Relaxed point defects in La4PoTe5 (Pmc21)

Each is one defect in a periodic cell, named by the atoms that it adds and removes. Nearby atoms may have rearranged, and its site needn't be the most stable one. Unless it was free, the lattice is the bulk crystal's, which may come from another functional.

La in place of one Po atom (La25Po5Te30, charge +4, atomic moments summing to 0.5 μB), relaxed in r2SCAN+rVV10:
60
Lattice="0 12.1591 0 0 0 12.5059 13.6481 0 0" pbc="T T T"
La 2.438 4.982 0.248
La 11.191 5.004 0.228
La 6.815 5.298 0.172
Po 4.429 7.578 0.585
Po 9.175 7.585 0.585
Te 6.821 2.336 1.519
Te 2.293 2.17 1.623
Te 11.341 2.186 1.614
La 6.818 9.076 2.482
La 2.43 9.252 2.647
La 11.209 9.252 2.636
Te 13.636 11.502 2.809
Te 4.621 11.558 2.852
Te 9.007 11.558 2.851
Te 11.432 5.551 3.343
Te 2.214 5.533 3.364
Te 6.819 5.502 3.424
La 4.563 3.101 3.846
La 9.08 3.103 3.845
La 13.645 3.095 3.856
Te 13.646 8.42 4.679
Te 4.595 8.412 4.801
Te 9.047 8.41 4.799
Te 2.286 1.532 5.675
Te 11.352 1.529 5.674
Te 6.821 1.595 5.675
La 0.003 11.453 5.973
La 4.628 11.437 6.061
La 9.013 11.433 6.059
La 2.26 6.854 6.377
La 11.381 6.854 6.372
La 6.818 6.888 6.494
Po 4.528 4.579 6.917
Po 9.116 4.589 6.922
Po 13.642 4.573 6.919
Te 2.372 9.848 7.575
Te 11.264 9.848 7.567
Te 6.82 9.852 7.785
La 2.294 2.924 8.693
La 6.819 2.862 8.703
La 11.343 2.918 8.689
Te 13.642 0.667 9.091
Te 4.497 0.487 9.153
Te 9.15 0.483 9.152
La 13.636 9.66 9.519
Te 6.823 6.749 9.735
Te 2.121 6.869 9.838
Te 11.571 6.892 9.872
La 4.562 9.164 10.055
La 9.092 9.157 10.055
Te 4.586 3.683 10.964
Te 9.048 3.682 10.962
Te 13.643 3.808 11.085
La 0.075 7.756 12.026
Te 2.093 10.449 12.006
Te 11.567 10.427 12.019
Te 6.822 10.59 11.986
La 4.565 0.716 12.377
La 9.074 0.712 12.379
La 13.638 0.784 12.402
